Relaxed structures: amorphous SiO2/HfO2 with an oxide layer of 50% W and 50% Yb

Each slab has the added oxide between SiO2 below and HfO2 above. Learned potentials melted, quenched and relaxed it. DFT then relaxed only its middle, for up to 12 steps.

A slab (Hf24O114Si24W4Yb4), relaxed in r2SCAN:
170
Lattice="10.5 0 0 0 10.5 0 0 0 30" pbc="T T F"
O 6.755 5.609 5.335
O 3.919 6.022 5.326
O 9.316 6.219 5.343
O 10.026 8.776 5.342
O 8.464 3.611 5.51
O 1.366 6.71 5.508
O 8.96 0.891 5.724
Si 8.218 5.173 5.909
Si 10.4 7.28 5.91
O 2.693 2.35 6.022
Si 5.292 5.45 6.009
O 5.055 3.831 6.076
O 0.951 0.298 6.19
Si 9.948 10.167 6.192
Si 8.991 2.382 6.429
Si 2.692 6.386 6.36
O 4.995 1.237 6.717
Si 4.161 2.634 6.694
O 0.071 2.704 6.701
Si 1.38 1.749 6.788
O 3.12 7.67 7.254
O 5.299 9.043 7.328
O 5.401 6.365 7.376
O 2.547 5.173 7.453
O 8.339 5.241 7.528
O 10.437 7.407 7.54
O 9.418 9.768 7.69
Si 5.199 0.071 7.843
O 8.08 2.36 7.783
Si 4.609 7.704 7.911
O 3.86 3.095 8.216
O 1.715 1.569 8.351
Si 9.597 8.398 8.54
O 6.625 0.3 8.55
O 3.906 0.121 8.821
Si 3.162 4.442 8.781
O 8.208 7.57 8.809
Si 7.219 1.799 9.021
Si 8.342 5.941 8.969
Si 2.661 0.918 9.508
O 6.191 2.993 9.471
O 4.604 7.834 9.487
O 4.401 5.023 9.648
O 9.702 5.311 9.638
O 1.828 4.402 9.714
O 7.033 5.479 9.78
O 10.418 8.589 9.917
Si 5.847 4.452 10.192
O 1.625 0.01 10.378
O 8.058 1.501 10.38
Si 0.413 4.612 10.518
O 3.516 1.704 10.677
Si 4.008 8.296 10.882
Si 1.073 9.091 10.93
O 2.396 8.135 10.955
O 0.089 3.201 11.235
O 4.52 9.749 11.329
Si 4.399 0.821 11.746
O 0.587 5.713 11.72
O 5.805 4.428 11.802
Si 7.529 1.526 11.914
O 4.667 7.194 11.894
O 5.909 1.364 11.968
O 0.468 9.211 12.437
O 8.325 0.326 12.678
O 8.115 2.791 12.779
O 3.507 0.78 13.086
Yb 10.373 2.435 13.111
O 8.726 5.809 13.092
O 2.972 5.054 13.207
Si 10.32 5.713 13.152
Yb 7.101 4.568 13.421
W 4.018 6.396 13.427
O 0.476 6.99 13.933
Si 0.182 8.575 13.933
O 0.176 4.325 13.988
O 3.071 7.751 14.107
Si 3.247 1.577 14.462
O 1.688 2.069 14.536
O 9.171 8.803 14.476
Hf 8.284 0.037 14.597
O 4.354 2.719 14.616
O 5.333 6.069 14.631
O 1.143 9.407 14.991
O 6.563 0.652 15.193
O 9.765 1.156 15.168
O 6.519 3.89 15.356
O 3.502 0.446 15.659
Hf 2.987 8.867 15.836
Yb 1.153 3.904 15.931
O 3.177 4.426 16.068
O 5.002 8.87 16.1
W 4.925 3.764 16.198
Hf 0.745 0.514 16.502
O 9.303 4.34 16.495
O 7.505 6.785 16.586
Hf 5.456 0.283 16.731
O 0.078 6.795 16.669
O 3.27 7.146 16.869
Hf 5.481 7.066 17.018
W 9.058 5.969 17.127
O 1.39 2.225 17.237
O 5.059 2.287 17.196
O 2.103 9.623 17.443
O 5.304 5.124 17.456
O 7.148 9.861 17.529
O 10.367 0.119 18.131
O 1.172 4.684 18.06
Hf 1.846 6.524 18.167
O 5.145 0.166 18.788
O 5.482 7.827 18.778
O 9.021 5.937 18.922
O 0.642 7.857 19.021
Hf 1.774 2.982 19.126
O 3.585 3.626 19.372
W 6.889 9.71 19.371
Hf 1.272 9.828 19.397
O 2.361 1.089 19.71
O 2.98 6.468 19.693
O 7.143 3.917 19.754
O 7.979 8.312 19.855
O 7.732 0.558 19.975
Hf 5.308 4.034 20.296
O 3.054 9.226 20.309
O 0.316 2.891 20.436
Yb 9.137 4.152 20.45
Hf 4.128 0.543 20.5
Hf 4.338 7.592 20.483
Hf 9.743 7.594 20.484
O 5.58 9.415 20.918
O 5.265 2.166 21.005
O 10.436 5.84 21.015
O 5.404 5.931 20.999
O 0.158 9.315 20.977
O 4.181 0.602 22.605
O 9.431 0.607 22.602
O 4.185 4.103 22.605
O 9.435 4.108 22.604
O 4.187 7.608 22.608
O 9.438 7.601 22.605
O 1.456 0.602 22.798
O 6.706 0.603 22.801
O 1.46 4.103 22.8
O 6.71 4.104 22.799
O 1.465 7.602 22.799
O 6.712 7.601 22.801
Hf 0.342 2.353 23.086
Hf 5.592 2.354 23.088
Hf 0.344 5.853 23.089
Hf 5.596 5.852 23.089
Hf 0.345 9.351 23.085
Hf 5.593 9.351 23.09
Hf 2.927 0.601 24.187
Hf 8.177 0.603 24.186
Hf 2.928 4.1 24.189
Hf 8.179 4.103 24.188
Hf 2.931 7.601 24.19
Hf 8.181 7.602 24.189
O 1.778 2.35 24.615
O 4.219 2.352 24.557
O 7.029 2.354 24.616
O 9.469 2.355 24.555
O 1.781 5.853 24.619
O 4.222 5.85 24.558
O 7.032 5.852 24.618
O 9.473 5.852 24.561
O 1.78 9.351 24.614
O 4.222 9.354 24.562
O 7.031 9.351 24.615
O 9.471 9.355 24.553

A slab (Hf24O114Si24W4Yb4), relaxed in r2SCAN:
170
Lattice="10.5 0 0 0 10.5 0 0 0 30" pbc="T T F"
O 10.09 9.16 5.221
O 9.346 1.275 5.305
O 10.116 6.56 5.29
O 9.196 4.045 5.436
O 2.081 8.043 5.53
Si 0.441 7.893 5.802
O 7.469 5.895 5.971
Si 9.2 10.285 5.997
Si 9.087 5.543 6.082
O 4.703 9.292 6.121
O 7.614 9.796 6.093
Si 9.341 2.633 6.226
O 5.853 1.203 6.287
O 4.55 5.86 6.277
Si 3.198 8.731 6.602
Si 6.062 10.117 6.632
O 5.995 3.833 6.748
Si 6.083 5.442 6.744
O 0.166 2.857 7.128
Si 6.465 2.39 7.23
O 8.076 2.392 7.205
O 2.293 9.936 7.197
O 0.282 7.858 7.444
O 10.027 10.475 7.402
O 1.754 5.787 7.545
Si 3.392 6.002 7.479
O 9.614 5.577 7.658
O 3.493 7.612 7.755
Si 1.002 10.329 8.096
O 6.267 6.156 8.187
O 6.15 9.936 8.249
Si 0.398 6.431 8.254
O 3.85 4.76 8.448
O 1.461 1.271 8.678
O 6.029 2.026 8.748
Si 0.568 2.601 8.67
O 1.528 3.721 9.312
Si 6.401 0.587 9.397
O 0.904 9.438 9.47
O 9.761 2.491 9.601
Si 2.971 4.25 9.738
Si 6.576 6.035 9.761
O 0.242 6.484 9.827
O 7.932 0.597 9.894
O 8.121 6.253 10.089
O 5.667 7.198 10.446
O 3.906 3.185 10.55
O 6.095 4.646 10.456
Si 9.081 1.46 10.638
O 5.468 0.528 10.696
O 2.697 5.495 10.769
Si 9.457 6.819 10.814
O 9.352 8.44 10.817
Si 0.164 9.413 10.926
O 10.147 0.426 11.242
Si 5.114 3.815 11.441
O 8.509 2.373 11.836
Si 5.489 7.532 11.997
Si 5.038 10.494 12.126
O 9.697 6.171 12.236
O 1.044 8.877 12.156
O 3.479 10.321 12.222
O 5.992 2.779 12.303
Si 3.122 5.775 12.308
O 5.844 9.064 12.282
O 3.888 7.274 12.364
O 4.357 4.744 12.563
O 6.449 6.667 12.923
Si 7.484 2.876 12.951
O 7.749 4.454 13.285
Yb 2.664 8.877 13.338
O 1.968 5.86 13.41
O 5.574 0.616 13.583
Yb 10.44 5.273 13.899
Si 7.023 5.689 14.042
O 7.76 2.137 14.357
O 10.272 3.157 14.438
O 7.782 9.243 14.571
O 4.81 8.527 14.735
W 6.076 9.771 14.796
O 5.761 5.16 14.98
O 8.146 6.378 14.957
O 2.671 10.224 15.079
W 9.097 2.654 15.732
O 10.489 5.781 15.974
O 8.185 4.069 16.305
O 0.384 9.99 16.431
O 8.671 1.072 16.483
O 3.544 6.08 16.497
Yb 8.751 9.502 16.499
O 6.197 10.341 16.456
W 5.006 5.033 16.681
O 4.421 3.324 16.755
W 2.116 10.262 16.756
Hf 8.572 6.124 16.908
O 10.393 2.842 17.174
Yb 1.506 6.472 17.176
O 7.409 7.927 17.196
O 2.688 1.342 17.417
O 2.92 8.703 17.364
O 6.529 5.567 17.489
O 9.948 7.668 17.56
Hf 3.255 3.122 18.538
O 1.573 4.768 18.666
O 4.365 4.849 18.699
O 9.113 4.978 18.68
O 8.551 9.826 18.829
Hf 6.716 8.619 18.888
Hf 10.47 3.413 19.018
O 1.319 9.91 18.989
O 5.002 9.864 19.011
O 1.599 7.393 19.118
O 5.19 7.383 19.381
Hf 10.195 8.394 19.395
Hf 3.393 8.56 19.448
O 1.689 2.396 19.629
O 4.277 2.162 19.793
O 8.116 7.445 19.769
O 9.921 1.726 20.075
O 6.895 1.697 20.331
Hf 8.394 0.516 20.496
Hf 1.271 0.667 20.488
Hf 5.221 0.668 20.52
Hf 4.856 5.683 20.461
Hf 8.606 5.703 20.512
Hf 1.601 5.874 20.539
O 10.324 6.946 20.765
O 10.317 4.441 20.942
O 6.734 4.945 20.906
O 3.266 7.075 20.851
O 3.175 10.01 20.915
O 3.196 4.545 21.003
O 6.787 9.663 20.956
O 10.212 9.805 21.006
O 1.49 0.481 22.617
O 5.002 0.476 22.622
O 8.502 0.48 22.619
O 1.485 5.729 22.614
O 5.001 5.725 22.616
O 8.49 5.731 22.617
O 1.491 3.205 22.808
O 4.994 3.199 22.806
O 8.491 3.204 22.81
O 1.496 8.455 22.804
O 4.999 8.452 22.809
O 8.497 8.454 22.814
Hf 3.242 4.319 23.095
Hf 6.743 4.322 23.1
Hf 10.24 4.323 23.098
Hf 3.247 9.571 23.101
Hf 6.75 9.571 23.103
Hf 10.247 9.575 23.101
Hf 1.491 1.738 24.199
Hf 4.995 1.738 24.201
Hf 8.494 1.738 24.201
Hf 1.493 6.989 24.194
Hf 4.996 6.985 24.198
Hf 8.496 6.985 24.202
O 3.244 0.446 24.568
O 6.75 0.447 24.572
O 10.247 0.447 24.575
O 3.243 2.887 24.626
O 6.74 2.889 24.629
O 10.242 2.889 24.628
O 3.243 5.696 24.56
O 6.745 5.696 24.574
O 10.241 5.697 24.57
O 3.244 8.136 24.626
O 6.744 8.137 24.631
O 10.249 8.138 24.628

A slab (Hf24O114Si24W4Yb4), relaxed in r2SCAN:
170
Lattice="10.5 0 0 0 10.5 0 0 0 30" pbc="T T F"
O 8.869 8.301 5.257
O 10.175 5.834 5.378
O 0.759 0.532 5.515
O 6.502 7.397 5.504
O 6.655 10.052 5.507
O 6.299 2.237 5.644
O 0.396 3.266 5.56
O 8.28 4 5.659
O 0.887 8.255 5.819
Si 10.03 7.358 5.945
Si 7.415 8.677 5.902
Si 9.808 4.388 6.053
O 5.803 4.938 6.056
Si 6.811 3.659 6.25
Si 0.844 1.93 6.365
Si 6.358 0.833 6.488
Si 0.954 9.727 6.5
Si 6.037 6.415 6.699
O 2.39 1.992 6.928
O 4.859 0.7 7.204
O 2.43 9.941 7.168
O 4.779 7.23 7.341
O 7.738 0.859 7.387
O 9.678 7.114 7.508
O 7.6 8.695 7.544
O 10.159 9.803 7.522
Si 3.263 0.778 7.639
O 10.222 1.77 7.565
O 9.866 4.404 7.668
O 6.827 3.411 7.847
O 7.197 6.24 7.858
Si 9.21 0.554 8.034
Si 8.287 7.394 8.276
O 2.878 5.903 8.409
O 4.265 3.652 8.666
Si 3.914 7.117 8.684
O 1.531 3.764 9.004
Si 10.473 4.223 9.147
O 3.136 0.84 9.221
Si 5.847 3.392 9.169
Si 2.959 4.481 9.189
O 3.056 8.352 9.262
O 9.21 0.57 9.659
O 8.654 7.607 9.805
O 5.775 1.923 9.882
O 4.856 6.642 9.93
O 9.692 3.113 10.037
O 10.344 5.585 10.002
O 6.426 4.329 10.398
O 0.751 7.974 10.519
Si 9.998 1.639 10.6
Si 9.954 7.02 10.608
Si 2.554 0.799 10.715
O 1.08 1.432 10.746
Si 2.312 8.326 10.726
O 3.179 4.793 10.771
Si 4.08 6.066 11.263
O 2.446 9.81 11.318
Si 5.261 1.611 11.395
O 3.646 1.621 11.567
O 3.062 7.261 11.711
O 5.859 0.167 11.785
O 9.418 1.462 12.12
Si 6.29 4.375 12.067
O 9.414 6.979 12.118
O 5.147 5.532 12.32
O 5.798 2.784 12.396
O 7.107 8.445 12.539
Si 6.281 9.742 13.041
Si 8.57 7.955 13.087
O 7.383 4.524 13.208
O 9.35 9.394 13.218
W 9.11 0.712 13.782
O 4.99 9.309 13.865
O 7.252 0.236 13.976
O 8.424 7.21 14.481
O 8.713 2.287 14.654
Yb 6.462 3.098 14.742
O 2.364 9.205 14.797
O 10.464 0.476 14.914
O 4.662 3.861 14.937
W 3.989 9.004 15.469
O 4.566 7.297 15.653
Hf 8.456 5.828 15.838
O 2.342 4.874 16.019
O 10.18 4.91 16.057
O 4.57 0.117 16.159
Yb 10.377 2.698 16.214
O 6.872 4.76 16.252
Yb 4.476 5.242 16.344
O 0.887 7.305 16.632
Yb 1.072 9.629 16.615
O 6.456 2.186 16.719
O 1.292 1.232 16.937
O 6.614 9.223 16.917
W 1.296 5.681 17.23
O 8.334 7.152 17.233
O 3.071 8.807 17.22
O 9.584 9.476 17.408
O 8.818 3.077 17.563
Hf 5.879 0.583 17.664
O 0.923 3.53 18.026
W 8.023 8.803 17.971
Hf 6.818 3.544 18.277
O 2.676 6.052 18.392
O 5.134 4.712 18.452
O 7.636 0.124 18.75
O 0.127 5.667 18.827
Hf 1.498 1.721 18.863
O 1.365 10.01 18.909
O 8.011 5.173 18.992
O 4.501 10.352 18.981
O 5.698 2.033 19.165
Hf 9.657 3.801 19.246
Hf 3.362 8.771 19.171
O 4.746 7.477 19.564
O 7.631 8.07 19.611
O 3.074 2.319 19.828
O 10.351 2.003 19.879
O 7.913 2.899 20.012
Hf 4.5 5.661 20.108
O 2.09 7.824 20.418
Hf 8.03 1.021 20.562
Hf 4.423 1.113 20.572
Hf 1.01 6.181 20.584
Hf 8.103 6.369 20.571
O 10.062 7.673 20.637
Hf 0.739 9.325 20.679
O 2.733 5.178 21.043
O 6.282 5.444 21.036
O 2.83 10.231 21.031
O 6.269 0.24 21.131
O 9.727 5.067 21.077
O 9.576 10.317 21.101
O 0.976 1.202 22.709
O 4.479 1.197 22.709
O 7.984 1.201 22.713
O 4.481 6.447 22.718
O 7.987 6.45 22.717
O 0.979 6.452 22.721
O 0.982 3.925 22.917
O 4.479 3.921 22.907
O 7.984 3.924 22.912
O 0.983 9.172 22.909
O 4.484 9.17 22.903
O 7.987 9.172 22.907
Hf 2.732 5.039 23.205
Hf 6.231 5.038 23.198
Hf 9.733 5.041 23.206
Hf 2.734 10.287 23.189
Hf 6.235 10.288 23.192
Hf 9.735 10.291 23.195
Hf 0.981 2.449 24.299
Hf 4.48 2.45 24.294
Hf 7.981 2.452 24.299
Hf 0.984 7.706 24.304
Hf 4.485 7.704 24.299
Hf 7.986 7.704 24.3
O 2.729 1.156 24.66
O 6.231 1.157 24.665
O 9.731 1.159 24.67
O 2.733 3.598 24.732
O 6.228 3.598 24.722
O 9.731 3.601 24.731
O 2.734 6.411 24.675
O 6.237 6.408 24.67
O 9.733 6.411 24.679
O 2.737 8.853 24.722
O 6.235 8.85 24.721
O 9.735 8.855 24.727

A slab (Hf24O114Si24W4Yb4), relaxed in r2SCAN:
170
Lattice="10.5 0 0 0 10.5 0 0 0 30" pbc="T T F"
O 4.819 0.511 5.344
O 2.461 5.691 5.507
O 5.513 8.206 5.496
O 7.657 6.452 5.649
O 1.726 8.403 5.611
O 7.354 10.024 5.612
O 10.147 10.12 5.584
O 2.208 0.648 5.672
O 3.628 3.132 5.698
O 5.112 5.533 5.684
O 10.402 6.494 5.878
Si 5.764 9.775 5.939
Si 3.611 1.467 6.02
Si 3.704 4.766 6.11
Si 6.106 6.777 6.087
Si 1.471 6.856 6.145
Si 1.202 9.896 6.09
Si 8.765 9.824 6.428
Si 8.962 6.721 6.62
O 8.879 8.307 7.024
O 5.441 9.821 7.546
O 8.666 0.412 7.618
O 3.866 1.414 7.621
O 3.632 4.993 7.731
O 6.324 6.992 7.693
O 1.096 9.805 7.695
O 8.414 3.063 7.766
O 1.766 6.825 7.754
O 8.94 5.704 7.899
Si 5.03 0.634 8.438
Si 7.987 1.631 8.415
O 6.371 1.542 8.488
Si 3.048 6.274 8.575
Si 8.961 4.293 8.696
O 4.09 7.516 8.774
O 0.04 3.918 9.056
Si 5.727 7.46 9.085
Si 0.509 9.595 9.245
O 6.663 8.72 9.538
O 9.419 9.353 9.583
O 4.478 0.207 9.868
O 8.558 1.635 9.942
O 1.168 8.169 9.934
O 8.034 4.568 9.993
O 1.269 0.201 10.093
O 2.989 5.615 10.053
O 5.97 6.308 10.218
Si 8.115 8.679 10.312
O 8.452 7.101 10.472
Si 0.479 4.084 10.637
Si 7.44 5.86 10.821
O 4.606 3.406 10.922
Yb 2.938 9.79 10.924
O 1.943 3.525 10.986
Si 3.353 4.338 11.033
O 0.459 5.684 11.029
Si 0.857 7.226 11.234
Si 8.757 2.145 11.463
O 9.939 3.264 11.582
O 7.747 9.369 11.713
O 2.393 7.432 11.942
O 7.407 2.769 12.102
O 10.369 7.885 12.31
O 9.136 0.879 12.425
Yb 5.318 1.976 12.36
O 7.369 5.587 12.381
O 4.103 0.105 12.546
O 3.484 5.118 12.563
O 1.61 9.934 12.778
Si 3.336 6.644 12.982
Si 7.92 10.369 12.979
O 3.146 2.372 13.351
O 6.614 0.599 13.463
O 4.562 7.628 13.478
Yb 7.626 4.144 13.755
Hf 0.07 9.142 13.774
Hf 2.822 0.487 13.913
O 5.507 3.429 14.182
O 8.711 9.56 14.157
O 9.908 5.379 14.419
O 2.741 6.72 14.586
O 0.768 0.664 14.824
O 9.261 2.805 14.874
Hf 3.649 3.383 14.932
Si 3.918 7.907 14.982
O 0.554 7.786 15.137
O 1.897 4.47 15.232
O 3.215 9.336 15.259
W 0.746 5.93 15.367
O 3.325 1.549 15.8
O 7.21 5.064 15.754
W 10.204 1.713 15.874
O 4.868 7.472 16.219
O 9.033 0.594 16.533
O 4.502 4.252 16.692
O 6.781 2.402 16.762
O 5.288 9.983 16.829
W 6.282 4.104 16.911
O 0.199 5.87 17.081
Hf 3.143 0.093 17.21
O 0.418 2.675 17.261
Yb 7.091 0.367 17.402
Si 5.166 8.486 17.495
O 1.208 10.431 17.605
O 3.771 8.704 18.284
O 6.48 8.19 18.373
O 6.709 4.742 18.54
O 3.517 1.163 18.754
O 1.87 4.646 18.835
O 1.477 8.018 18.785
O 8.567 10.033 18.932
Hf 0.452 6.364 19.092
Hf 0.201 9.701 19.147
O 6.297 1.06 19.211
O 8.653 2.804 19.197
Hf 0.181 2.989 19.264
O 9.556 7.785 19.545
O 9.764 4.853 19.792
O 10.265 1.106 19.919
Hf 7.665 8.211 20.042
O 3.911 6.179 20.131
Hf 7.819 4.492 20.241
Hf 2.972 8.287 20.247
Hf 4.63 1.125 20.327
Hf 8.125 1.126 20.285
O 4.146 3.324 20.272
W 2.954 4.65 20.352
O 4.253 9.755 20.643
O 7.12 6.377 20.713
O 1.471 9.616 20.719
O 1.504 3.194 20.797
O 1.551 6.312 20.806
O 6.898 2.823 20.901
O 7.066 9.886 20.91
O 2.894 1.123 22.402
O 8.147 1.123 22.419
O 2.89 4.621 22.401
O 8.142 4.626 22.419
O 2.896 8.136 22.403
O 8.151 8.133 22.42
O 0.364 1.123 22.606
O 5.621 1.125 22.612
O 0.362 4.622 22.602
O 5.616 4.627 22.605
O 0.367 8.124 22.607
O 5.622 8.128 22.611
Hf 1.478 2.873 22.885
Hf 6.732 2.875 22.901
Hf 1.477 6.373 22.884
Hf 6.731 6.376 22.902
Hf 1.482 9.875 22.888
Hf 6.736 9.876 22.905
Hf 4.141 1.124 23.992
Hf 9.399 1.12 24.002
Hf 4.14 4.624 23.99
Hf 9.396 4.621 24.001
Hf 4.144 8.128 23.99
Hf 9.401 8.123 24.003
O 0.044 2.872 24.42
O 2.847 2.876 24.359
O 5.287 2.877 24.42
O 8.101 2.874 24.375
O 0.044 6.369 24.418
O 2.848 6.377 24.353
O 5.286 6.375 24.421
O 8.101 6.375 24.376
O 0.048 9.872 24.423
O 2.851 9.88 24.363
O 5.291 9.875 24.424
O 8.105 9.875 24.381

A slab (Hf24O114Si24W4Yb4), relaxed in r2SCAN:
170
Lattice="10.5 0 0 0 10.5 0 0 0 30" pbc="T T F"
O 3.032 5.545 5.293
O 1.016 7.548 5.327
O 3.666 2.724 5.37
O 10.329 9.98 5.518
O 8.821 7.913 5.594
O 6.169 8.656 5.718
O 4.324 0.111 5.754
O 1.853 0.997 5.901
O 9.912 2.078 6.014
O 6.963 6.157 5.958
Si 2.386 6.914 5.975
O 3.54 8.05 5.955
Si 10.304 8.427 5.996
Si 3.625 4.202 6.059
Si 3.38 1.358 6.221
Si 0.332 0.782 6.337
Si 7.364 7.682 6.261
Si 4.714 9.126 6.299
O 7.902 3.769 6.446
O 5.187 4.408 6.427
O 10.488 4.592 6.738
Si 6.7 4.818 6.804
Si 9.413 3.357 6.882
O 2.556 3.998 7.283
O 1.871 6.428 7.459
O 10.494 8.426 7.626
Si 1.29 4.928 7.694
O 3.558 1.579 7.828
O 0.295 0.471 7.94
O 7.48 7.823 7.861
O 4.841 9.188 7.9
O 9.469 2.91 8.442
O 6.757 5.049 8.415
Si 10.331 9.633 8.716
O 4.723 3.605 9.042
Si 4.215 2.084 9.192
O 0.796 4.605 9.207
O 8.793 9.715 9.201
Si 7.736 8.469 9.327
Si 5.007 9.769 9.403
O 5.273 0.885 9.533
Si 5.786 4.643 9.625
Si 10.229 3.489 9.775
O 0.91 9.328 9.878
O 6.34 9.022 9.963
O 5.141 6.025 10.209
O 3.614 9.45 10.182
O 8.453 7.376 10.268
O 3.155 2.228 10.367
O 0.586 2.42 10.655
O 9.11 4.026 10.8
O 6.34 3.798 10.893
Si 2.149 9.522 10.9
Si 1.948 1.958 11.367
O 0.269 6.672 11.487
O 2.931 6.023 11.64
O 1.909 0.398 11.695
Si 4.532 6.266 11.693
Si 9.214 7.203 11.703
O 2.131 8.416 12.056
Si 1.661 6.892 12.274
Si 8.889 4.378 12.386
O 8.453 5.944 12.404
O 4.985 7.688 12.413
Si 6.089 3.864 12.489
O 9.121 8.511 12.604
O 2.381 2.66 12.788
O 5.338 5.3 12.756
O 5.035 2.817 13.124
O 7.565 3.666 13.088
O 10.157 4.023 13.255
Si 3.635 2.459 13.857
O 1.614 6.503 13.854
W 5.59 7.633 14.206
O 7.319 7.451 14.492
O 0.827 8.838 14.55
Yb 1.157 4.452 14.58
Yb 9.135 8.885 14.637
O 3.957 1.126 14.699
O 5.324 9.287 14.743
O 8.877 0.404 15.134
O 2.939 3.327 15.097
O 4.684 6.48 15.207
O 9.986 6.535 15.35
W 1.256 7.535 15.73
O 0.886 1.218 16.014
O 1.923 5.776 16.104
Yb 5.763 0.366 16.206
O 10.222 3.714 16.307
Hf 2.701 1.649 16.438
O 7.263 4.379 16.403
Hf 9.517 1.513 16.556
Hf 9.014 5.326 16.551
O 2.743 8.115 16.679
O 7.489 9.431 16.692
O 7.264 1.869 16.815
O 3.782 0.104 17.032
O 4.765 2.635 16.96
O 0.157 8.213 17.076
Yb 3.738 6.144 17.177
O 7.676 6.777 17.337
O 5.309 7.996 17.343
W 6.293 3.309 17.572
W 7.048 8.284 18.023
O 9.607 0.248 18.241
O 1.954 2.31 18.242
O 5.473 5.018 18.256
O 9.718 5.424 18.387
Hf 3.948 9.223 18.501
O 5.8 10.275 18.477
O 9.326 2.71 18.579
O 2.161 5.037 18.556
Hf 0.563 3.735 18.82
O 2.054 9.959 18.815
Hf 0.195 9.155 18.876
O 3.614 7.277 19.161
O 8.745 8.194 19.212
O 6.586 2.701 19.27
O 6.213 7.869 19.717
Hf 2.286 1.204 20.024
Hf 9.327 1.275 20.032
O 0.642 7.516 19.988
Hf 5.649 1.014 20.105
O 3.987 2.132 20.06
Hf 5.681 6.011 20.061
Hf 2.237 6.194 20.126
Hf 9.338 6.416 20.085
O 0.618 2.399 20.357
O 7.548 5.395 20.501
O 4.04 10.141 20.466
O 7.574 0.351 20.565
O 0.43 5.04 20.568
O 0.267 10.361 20.576
O 3.967 5.19 20.683
O 2.239 1.074 22.215
O 5.746 1.076 22.209
O 9.249 1.07 22.218
O 2.235 6.322 22.215
O 5.744 6.321 22.211
O 9.241 6.32 22.215
O 2.239 3.797 22.403
O 5.742 3.8 22.404
O 9.24 3.793 22.404
O 2.244 9.049 22.406
O 9.249 9.046 22.406
O 5.747 9.051 22.394
Hf 0.489 4.916 22.696
Hf 3.99 4.917 22.696
Hf 7.493 4.917 22.698
Hf 0.496 10.169 22.704
Hf 3.996 10.168 22.692
Hf 7.5 10.169 22.693
Hf 2.242 2.333 23.795
Hf 5.743 2.334 23.793
Hf 9.242 2.332 23.799
Hf 2.24 7.583 23.795
Hf 5.743 7.586 23.788
Hf 9.242 7.581 23.796
O 0.497 1.044 24.175
O 3.998 1.044 24.16
O 7.494 1.045 24.162
O 0.49 3.484 24.224
O 3.991 3.485 24.223
O 7.491 3.486 24.228
O 0.49 6.292 24.167
O 3.991 6.297 24.161
O 7.494 6.295 24.167
O 0.493 8.734 24.231
O 3.997 8.736 24.218
O 7.491 8.736 24.218
